Orthorhombic Fr2CdICl3 from first principles

Fr2CdICl3 was derived from Fr2CdCl4 (I4/mmm; itself a constructed crystal) by replacing 25% of the Cl by I in an ordered pattern.

How was it computed?
We optimised the atoms and lattice with plane-wave r2SCAN in our DFT code, keeping the symmetry. We then ran the hybrid HSE06 (our DFT code) on the result. For comparison we relaxed it with PBEsol (our DFT code).

Computing times, on virtual CPUs of a shared AMD EPYC server
Method | k-points | One run
r2SCAN (our DFT code) | 5×5×5 | 71 s on 1 CPU
PBEsol (our DFT code) | 5×5×5 | 58 s on 1 CPU
rMS-RPBEl (VASP) | 5×5×5 | not given
HSE06 (our DFT code) | 3×3×3 | 48 s on 2 CPUs
One run is the wall time to compute the 7-atom cell from scratch, at fixed geometry with those k-points, plus any analysis of its bands, orbitals and charges, which differs between methods.

Spin-orbit coupling is left out of the properties listed below, though the crystal holds I. The formation energy's elemental references include the I2 molecule.

Where are the atoms?
The crystal is orthorhombic (Immm). Its primitive cell in extended XYZ format, in Å:
7
Lattice="0 -5.8217 0 -5.3953 0 0 2.6976 -2.9108 -8.8449" pbc="T T T"
I 0 -2.911 0
Cl -2.698 0 0
Cl -2.698 -2.911 -6.21
Cl 0 -5.822 -2.635
Cd 0 0 0
Fr -2.698 -2.911 -2.67
Fr 0 -5.822 -6.175

What is known of its stability?
At 0 K, r2SCAN finds a vibration that is very soft or unstable. Its r2SCAN energy of mixing from Fr2CdCl4 and Fr2CdI4 in the I4/mmm structure is +57 meV/atom.

What does the calculation predict?
Band gap (eV): r2SCAN gives 2.89, HSE06 gives 3.41, PBEsol gives 2.32
Formation energy (eV/atom): r2SCAN gives −1.736, PBEsol gives −1.512
Volume per atom (Å³): r2SCAN gives 39.69, PBEsol gives 38.04
Harmonic-mean electron mass (m_e): r2SCAN gives 0.479, PBEsol gives 0.452

In r2SCAN the gap is indirect; the valence edge is mainly I p and Cl p. rMS-RPBEl in the program VASP disagrees on the volume per atom, giving 43.62 Å³.